Relaxed structures from a DFT study of these cases:
- a 2-atom Rh cluster on bare bixbyite In2O3(111)
- a single Rh adatom on bare bixbyite In2O3(111)
- a 3-atom Rh cluster on bare bixbyite In2O3(111)

They can include metastable forms and reference structures, such as a clean host or a free molecule. Learned potentials proposed many of the starting structures, and made any amorphous part.

A slab (In48O72Rh2, net moment 1 μB), relaxed in PBEsol with the first 40 atoms held:
122
Lattice="14.3236 0 0 -7.1618 12.4046 0 0 0 26.4" pbc="T T F"
O -0.072 6.263 2
O 1.769 9.211 2
O -1.705 9.331 2
O 3.417 6.01 2.369
O -3.668 6.436 2.369
O 0.243 12.359 2.369
O 10.505 0.03 2.508
O 8.788 2.981 2.468
O 1.933 3.287 2.508
O 5.347 3.3 2.468
O 7.343 6.12 2.468
O 9.04 9.083 2.508
In -0.002 8.268 2.784
In 6.966 1.944 2.857
In 9.152 5.06 2.857
In 5.36 5.396 2.857
In -1.804 5.543 2.966
In 3.259 8.071 2.966
In -1.462 11.191 2.966
In 10.611 2.016 3.105
In 3.6 2.203 3.105
In 1.517 5.307 3.093
In 7.267 8.181 3.105
In -3.327 8.433 3.093
In 1.802 11.065 3.093
In 0.326 2.225 3.333
In -5.4 11.005 3.333
In 5.067 11.574 3.333
O 1.904 0.682 3.372
O 12.776 1.308 3.372
O 6.798 10.41 3.372
O 5.116 0.781 3.595
O 11.084 4.04 3.595
O 5.277 7.579 3.595
O -0.347 4.232 3.854
O 3.665 9.989 3.854
O -3.326 10.585 3.854
O 1.596 7.308 4.069
O -1.633 7.364 4.069
O 0.03 10.133 4.069
O 7.229 2.203 4.963
O 5.459 5.071 4.967
O 8.804 5.188 4.965
O 10.506 1.839 5.239
O 3.481 2.388 5.246
O 7.485 8.223 5.245
O 1.914 4.849 5.434
O -3.905 8.295 5.392
O 1.975 11.643 5.38
O 0.294 1.992 5.497
O -5.59 11.146 5.482
O 5.291 11.676 5.483
In 10.493 4.025 5.739
In 2.06 0.83 5.827
In 5.362 1.297 5.752
In 12.552 1.369 5.758
In 5.601 7.144 5.765
In 6.867 10.226 5.85
In 0.009 4.113 6.022
In 7.171 4.157 5.967
In -3.575 10.326 5.987
In 3.573 10.328 5.983
In 1.726 6.903 6.133
In -2.042 7.414 6.133
In 0.298 10.454 6.131
In 8.705 1.146 6.203
In 3.819 4.293 6.195
In 8.963 7.007 6.226
O 1.868 8.981 6.495
O -1.58 9.511 6.522
O -1.954 3.437 6.565
O -0.316 6.213 6.567
O 5.214 9.058 6.638
O -3.241 12.37 6.585
O 6.815 0.065 6.737
O 3.8 6.473 6.729
O 10.828 5.894 6.773
O 5.555 3.133 6.98
O 8.87 3.233 7.006
O 7.101 6.099 7.016
O 12.571 1.023 7.847
O 1.652 0.899 7.906
O 7.176 10.614 7.941
O 3.463 10.664 8.101
O -3.862 10.135 8.154
O 9.002 0.698 8.348
O 3.305 4.229 8.341
O 0.235 3.91 8.383
O 9.175 7.559 8.396
O 1.548 6.93 8.617
O -1.903 7.574 8.643
In 2.072 9.077 8.639
O 0.364 10.262 8.585
In 12.463 3.058 8.718
In -0.335 6.016 8.722
In -1.74 9.641 8.666
In -3.731 12.236 8.83
In 7.04 0.085 8.875
In 14.146 0.1 8.945
In 10.683 6.147 8.911
In 3.704 6.266 8.869
In 5.327 9.616 8.893
In 10.941 0.175 9.026
In 2.076 2.677 9.081
In 8.898 2.933 9.123
In 5.301 3.282 9.082
In 7.345 6.398 9.124
In 8.631 9.546 9.086
O 3.929 1.778 9.505
O 8.942 5.027 9.534
O 5.541 5.347 9.539
O 3.801 8.245 9.501
O -1.842 11.537 9.531
O 7.006 2.144 9.569
O -2.012 5.018 9.56
O 10.78 2.235 9.676
O 6.924 8.402 9.671
O 5.316 11.493 9.929
O -5.209 11.353 10.258
Rh 0.048 2.82 10.53
Rh 1.147 0.569 11.062
O 0.245 1.804 12.059

A slab (In48O72Rh2, net moment 1 μB), relaxed in rev-vdW-DF2 with the first 40 atoms held:
122
Lattice="14.3236 0 0 -7.1618 12.4046 0 0 0 26.4" pbc="T T F"
O -0.072 6.263 2
O 1.769 9.211 2
O -1.705 9.331 2
O 3.417 6.01 2.369
O -3.668 6.436 2.369
O 0.243 12.359 2.369
O 10.505 0.03 2.508
O 8.788 2.981 2.468
O 1.933 3.287 2.508
O 5.347 3.3 2.468
O 7.343 6.12 2.468
O 9.04 9.083 2.508
In -0.002 8.268 2.784
In 6.966 1.944 2.857
In 9.152 5.06 2.857
In 5.36 5.396 2.857
In -1.804 5.543 2.966
In 3.259 8.071 2.966
In -1.462 11.191 2.966
In 10.611 2.016 3.105
In 3.6 2.203 3.105
In 1.517 5.307 3.093
In 7.267 8.181 3.105
In -3.327 8.433 3.093
In 1.802 11.065 3.093
In 0.326 2.225 3.333
In -5.4 11.005 3.333
In 5.067 11.574 3.333
O 1.904 0.682 3.372
O 12.776 1.308 3.372
O 6.798 10.41 3.372
O 5.116 0.781 3.595
O 11.084 4.04 3.595
O 5.277 7.579 3.595
O -0.347 4.232 3.854
O 3.665 9.989 3.854
O -3.326 10.585 3.854
O 1.596 7.308 4.069
O -1.633 7.364 4.069
O 0.03 10.133 4.069
O 7.234 2.203 4.984
O 5.453 5.064 4.989
O 8.802 5.194 4.987
O 10.504 1.839 5.256
O 3.48 2.386 5.266
O 7.485 8.219 5.265
O 1.919 4.851 5.446
O -3.908 8.295 5.415
O 1.976 11.643 5.404
O 0.289 1.989 5.519
O -5.589 11.155 5.508
O 5.296 11.669 5.505
In 5.366 1.291 5.78
In 12.548 1.358 5.807
In 10.495 4.032 5.768
In 5.595 7.139 5.794
In 2.05 0.843 5.891
In 6.877 10.223 5.906
In 0.01 4.118 6.049
In 7.169 4.155 6.015
In -3.574 10.33 6.018
In 3.575 10.324 6.014
In 1.733 6.913 6.147
In -2.037 7.407 6.147
In 0.288 10.452 6.148
In 8.713 1.147 6.25
In 3.813 4.284 6.246
In 8.96 7.011 6.277
O -1.959 3.435 6.607
O -0.308 6.23 6.618
O 1.86 8.986 6.551
O -1.578 9.501 6.58
O -3.242 12.377 6.639
O 5.214 9.05 6.686
O 6.814 0.06 6.795
O 10.837 5.895 6.837
O 3.797 6.475 6.789
O 5.554 3.121 7.048
O 8.876 3.242 7.07
O 7.09 6.097 7.082
O 12.576 1.007 7.91
O 1.638 0.921 7.987
O 7.183 10.605 8.01
O -3.865 10.142 8.204
O 3.476 10.666 8.152
O 9.013 0.7 8.402
O 0.24 3.908 8.379
O 3.288 4.223 8.398
O 9.175 7.559 8.45
O 1.553 6.935 8.707
O -1.901 7.569 8.75
In 2.071 9.086 8.723
O 0.361 10.265 8.675
In 12.482 3.049 8.774
In -0.321 6.017 8.8
In -1.748 9.636 8.753
In -3.734 12.251 8.903
In 7.051 0.075 8.957
In 14.156 0.095 9.035
In 10.697 6.152 8.999
In 3.693 6.26 8.952
In 5.333 9.609 8.974
In 10.94 0.165 9.122
In 2.023 2.713 9.197
In 8.907 2.934 9.206
In 5.286 3.265 9.168
In 7.341 6.392 9.21
In 8.646 9.538 9.18
O 3.885 1.79 9.632
O 8.952 5.03 9.632
O 5.533 5.337 9.631
O 3.805 8.247 9.595
O -1.85 11.545 9.622
O 7.008 2.139 9.661
O -1.988 4.999 9.656
O 10.797 2.236 9.774
O 6.93 8.399 9.785
O 5.323 11.485 10.037
O -5.208 11.362 10.343
Rh -0.003 2.835 10.71
Rh 1.116 0.555 11.21
O 0.177 1.766 12.22

A slab (In48O72Rh3, net moment 1 μB), relaxed in r2SCAN+rVV10 with the first 40 atoms held:
123
Lattice="14.3236 0 0 -7.1618 12.4046 0 0 0 26.4" pbc="T T F"
O -0.072 6.263 2
O 1.769 9.211 2
O -1.705 9.331 2
O 3.417 6.01 2.369
O -3.668 6.436 2.369
O 0.243 12.359 2.369
O 10.505 0.03 2.508
O 8.788 2.981 2.468
O 1.933 3.287 2.508
O 5.347 3.3 2.468
O 7.343 6.12 2.468
O 9.04 9.083 2.508
In -0.002 8.268 2.784
In 6.966 1.944 2.857
In 9.152 5.06 2.857
In 5.36 5.396 2.857
In -1.804 5.543 2.966
In 3.259 8.071 2.966
In -1.462 11.191 2.966
In 10.611 2.016 3.105
In 3.6 2.203 3.105
In 1.517 5.307 3.093
In 7.267 8.181 3.105
In -3.327 8.433 3.093
In 1.802 11.065 3.093
In 0.326 2.225 3.333
In -5.4 11.005 3.333
In 5.067 11.574 3.333
O 1.904 0.682 3.372
O 12.776 1.308 3.372
O 6.798 10.41 3.372
O 5.116 0.781 3.595
O 11.084 4.04 3.595
O 5.277 7.579 3.595
O -0.347 4.232 3.854
O 3.665 9.989 3.854
O -3.326 10.585 3.854
O 1.596 7.308 4.069
O -1.633 7.364 4.069
O 0.03 10.133 4.069
O 5.459 5.034 4.944
O 7.23 2.196 4.97
O 8.813 5.146 4.975
O 10.5 1.848 5.247
O 3.464 2.365 5.231
O 7.487 8.192 5.227
O 1.922 4.859 5.347
O -3.904 8.281 5.367
O 1.989 11.664 5.365
O 0.278 1.97 5.481
O -5.589 11.128 5.458
O 5.283 11.686 5.479
In 5.589 7.116 5.736
In 2.037 0.813 5.825
In 5.351 1.28 5.762
In 10.523 4.009 5.795
In 6.856 10.21 5.81
In 12.544 1.356 5.872
In -0.007 4.134 5.969
In 7.147 4.129 5.983
In -3.579 10.322 5.972
In 3.577 10.341 5.964
In 1.741 6.909 6.109
In -2.016 7.439 6.12
In 0.319 10.465 6.107
In 8.729 1.157 6.218
In 3.781 4.269 6.167
In 8.962 6.974 6.183
O -0.302 6.252 6.519
O 1.88 9.01 6.454
O -1.556 9.545 6.465
O -1.941 3.404 6.596
O 5.18 9.026 6.565
O -3.249 12.362 6.588
O 6.847 0.065 6.722
O 3.808 6.435 6.68
O 10.846 5.909 6.774
O 5.498 3.112 6.981
O 7.06 6.067 6.987
O 8.844 3.261 7.066
O 7.154 10.517 7.847
O 1.601 0.86 7.864
O 12.509 0.991 7.969
O 0.3 4.002 8.091
O -3.827 10.023 8.089
O 3.48 10.649 8.084
O 3.166 4.185 8.29
O 9.087 7.47 8.318
O 9.088 0.736 8.372
O 1.622 6.982 8.438
O -1.802 7.597 8.507
In 2.106 9.088 8.598
In -1.738 9.676 8.601
O 0.386 10.27 8.576
In -0.196 6.043 8.693
In 7.063 0.041 8.85
In -1.454 2.912 8.847
In 3.637 6.228 8.814
In 5.363 9.556 8.817
In -3.836 12.216 8.847
In -3.554 6.36 8.874
In 1.789 2.688 8.98
In 8.62 9.473 8.985
In 11.014 0.011 9.139
In 5.099 3.194 9.077
In 7.138 6.407 9.077
In 8.771 2.824 9.154
In 7.171 12.338 9.185
O 3.824 8.216 9.419
O -1.888 11.565 9.437
O 6.84 2.053 9.451
O 5.388 5.276 9.47
O 3.632 1.802 9.578
O 6.902 8.358 9.646
O 0.1 1.911 9.933
O 8.229 4.829 9.871
O -5.43 11.308 9.948
O 5.476 11.332 9.932
Rh -2.094 4.928 10.445
Rh 10.861 2.867 10.733
O -0.36 5.51 10.728
O 10.665 1.054 10.909
Rh 9.805 5.015 10.949

A slab (In48O72Rh3, net moment 0.8 μB), relaxed in PBEsol with the first 40 atoms held:
123
Lattice="14.3236 0 0 -7.1618 12.4046 0 0 0 26.4" pbc="T T F"
O -0.072 6.263 2
O 1.769 9.211 2
O -1.705 9.331 2
O 3.417 6.01 2.369
O -3.668 6.436 2.369
O 0.243 12.359 2.369
O 10.505 0.03 2.508
O 8.788 2.981 2.468
O 1.933 3.287 2.508
O 5.347 3.3 2.468
O 7.343 6.12 2.468
O 9.04 9.083 2.508
In -0.002 8.268 2.784
In 6.966 1.944 2.857
In 9.152 5.06 2.857
In 5.36 5.396 2.857
In -1.804 5.543 2.966
In 3.259 8.071 2.966
In -1.462 11.191 2.966
In 10.611 2.016 3.105
In 3.6 2.203 3.105
In 1.517 5.307 3.093
In 7.267 8.181 3.105
In -3.327 8.433 3.093
In 1.802 11.065 3.093
In 0.326 2.225 3.333
In -5.4 11.005 3.333
In 5.067 11.574 3.333
O 1.904 0.682 3.372
O 12.776 1.308 3.372
O 6.798 10.41 3.372
O 5.116 0.781 3.595
O 11.084 4.04 3.595
O 5.277 7.579 3.595
O -0.347 4.232 3.854
O 3.665 9.989 3.854
O -3.326 10.585 3.854
O 1.596 7.308 4.069
O -1.633 7.364 4.069
O 0.03 10.133 4.069
O 7.23 2.193 4.985
O 5.458 5.038 4.957
O 8.817 5.14 4.989
O 3.468 2.364 5.239
O 7.483 8.188 5.235
O 10.499 1.854 5.259
O 1.918 4.861 5.367
O -3.901 8.283 5.385
O 1.99 11.663 5.386
O 0.277 1.974 5.492
O -5.588 11.13 5.468
O 5.281 11.684 5.487
In 5.589 7.114 5.745
In 2.038 0.816 5.84
In 5.353 1.28 5.77
In 10.523 4.008 5.806
In 6.857 10.209 5.826
In 12.544 1.353 5.885
In -0.01 4.134 5.986
In 7.147 4.127 5.998
In -3.579 10.325 5.985
In 3.578 10.336 5.975
In 1.741 6.91 6.12
In -2.014 7.44 6.126
In 0.318 10.469 6.115
In 8.73 1.159 6.246
In 3.781 4.267 6.189
In 8.959 6.974 6.199
O -0.303 6.254 6.548
O 1.875 9.009 6.481
O -1.555 9.545 6.488
O -1.94 3.4 6.622
O 5.181 9.024 6.583
O -3.248 12.363 6.606
O 3.805 6.432 6.706
O 6.854 0.07 6.754
O 10.844 5.914 6.794
O 5.496 3.112 7.003
O 7.066 6.068 7.011
O 8.843 3.258 7.101
O 1.608 0.86 7.891
O 7.148 10.514 7.875
O 12.521 0.98 7.994
O 0.293 4.011 8.133
O -3.827 10.029 8.117
O 3.488 10.643 8.108
O 3.174 4.183 8.328
O 9.094 0.741 8.424
O 9.074 7.466 8.356
O 1.62 6.979 8.482
O -1.801 7.599 8.543
In 2.102 9.09 8.629
In -1.734 9.681 8.629
O 0.384 10.275 8.618
In -0.202 6.049 8.729
In 3.644 6.233 8.843
In 7.059 0.043 8.884
In -1.452 2.897 8.878
In -3.552 6.373 8.888
In 5.361 9.554 8.85
In -3.833 12.216 8.88
In 1.796 2.683 9.014
In 8.617 9.478 9.019
In 5.098 3.193 9.105
In 7.136 6.415 9.107
In 11.02 0.008 9.165
In 8.774 2.827 9.194
In 7.172 12.337 9.214
O 6.844 2.058 9.502
O 5.391 5.278 9.517
O 3.818 8.219 9.473
O -1.888 11.563 9.494
O 3.632 1.801 9.636
O 6.903 8.364 9.704
O 0.108 1.909 9.979
O 8.196 4.841 9.991
O -5.43 11.31 9.994
O 5.474 11.332 9.979
Rh -2.093 4.923 10.45
Rh 10.872 2.855 10.777
O -0.425 5.563 10.816
Rh 9.831 4.987 10.938
O 10.698 1.057 10.962

A slab (In48O72Rh3, net moment 0.8 μB), relaxed in rev-vdW-DF2 with the first 40 atoms held:
123
Lattice="14.3236 0 0 -7.1618 12.4046 0 0 0 26.4" pbc="T T F"
O -0.072 6.263 2
O 1.769 9.211 2
O -1.705 9.331 2
O 3.417 6.01 2.369
O -3.668 6.436 2.369
O 0.243 12.359 2.369
O 10.505 0.03 2.508
O 8.788 2.981 2.468
O 1.933 3.287 2.508
O 5.347 3.3 2.468
O 7.343 6.12 2.468
O 9.04 9.083 2.508
In -0.002 8.268 2.784
In 6.966 1.944 2.857
In 9.152 5.06 2.857
In 5.36 5.396 2.857
In -1.804 5.543 2.966
In 3.259 8.071 2.966
In -1.462 11.191 2.966
In 10.611 2.016 3.105
In 3.6 2.203 3.105
In 1.517 5.307 3.093
In 7.267 8.181 3.105
In -3.327 8.433 3.093
In 1.802 11.065 3.093
In 0.326 2.225 3.333
In -5.4 11.005 3.333
In 5.067 11.574 3.333
O 1.904 0.682 3.372
O 12.776 1.308 3.372
O 6.798 10.41 3.372
O 5.116 0.781 3.595
O 11.084 4.04 3.595
O 5.277 7.579 3.595
O -0.347 4.232 3.854
O 3.665 9.989 3.854
O -3.326 10.585 3.854
O 1.596 7.308 4.069
O -1.633 7.364 4.069
O 0.03 10.133 4.069
O 7.234 2.191 5.006
O 5.454 5.032 4.976
O 8.813 5.149 5.009
O 10.5 1.852 5.278
O 3.468 2.363 5.26
O 7.484 8.188 5.255
O 1.918 4.858 5.39
O -3.902 8.283 5.41
O 1.991 11.665 5.407
O 0.269 1.971 5.519
O -5.587 11.138 5.493
O 5.289 11.68 5.513
In 5.358 1.274 5.8
In 10.523 4.015 5.829
In 5.583 7.112 5.771
In 2.03 0.826 5.904
In 12.537 1.344 5.949
In 6.869 10.21 5.887
In -0.015 4.133 6.016
In 7.145 4.127 6.04
In -3.577 10.329 6.017
In 3.581 10.333 6.005
In 1.746 6.919 6.138
In -2.011 7.432 6.145
In 0.308 10.468 6.13
In 3.776 4.259 6.235
In 8.956 6.98 6.249
In 8.738 1.159 6.291
O 1.869 9.015 6.529
O -1.552 9.537 6.544
O -0.298 6.259 6.585
O 5.182 9.018 6.631
O -1.949 3.404 6.669
O -3.246 12.367 6.658
O 6.855 0.065 6.815
O 3.805 6.433 6.762
O 10.849 5.913 6.854
O 5.498 3.103 7.067
O 7.054 6.068 7.073
O 8.85 3.27 7.156
O 1.599 0.873 7.97
O 7.157 10.512 7.951
O 12.509 0.983 8.072
O 0.276 4.006 8.185
O -3.83 10.037 8.168
O 3.5 10.644 8.156
O 3.166 4.176 8.383
O 9.079 7.461 8.416
O 9.106 0.747 8.476
O 1.626 6.984 8.538
O -1.795 7.586 8.627
In 2.102 9.097 8.706
In -1.737 9.671 8.711
O 0.383 10.276 8.712
In -0.192 6.05 8.797
In 3.636 6.228 8.921
In 5.368 9.548 8.931
In 7.071 0.038 8.968
In -1.48 2.911 8.964
In -3.552 6.356 8.975
In -3.833 12.223 8.964
In 1.781 2.701 9.118
In 8.633 9.471 9.116
In 5.102 3.183 9.189
In 7.136 6.406 9.185
In 8.791 2.84 9.265
In 7.168 12.34 9.317
In 3.845 12.402 9.26
O 6.856 2.057 9.594
O 5.388 5.272 9.612
O 3.82 8.221 9.568
O -1.891 11.563 9.585
O 3.623 1.807 9.752
O 6.91 8.358 9.812
O 0.085 1.922 10.09
O 8.233 4.843 10.07
O -5.424 11.311 10.101
O 5.469 11.324 10.087
Rh -2.077 4.939 10.576
Rh 10.854 2.871 10.91
O -0.365 5.541 10.89
O 10.654 1.056 11.058
Rh 9.829 5.041 11.111
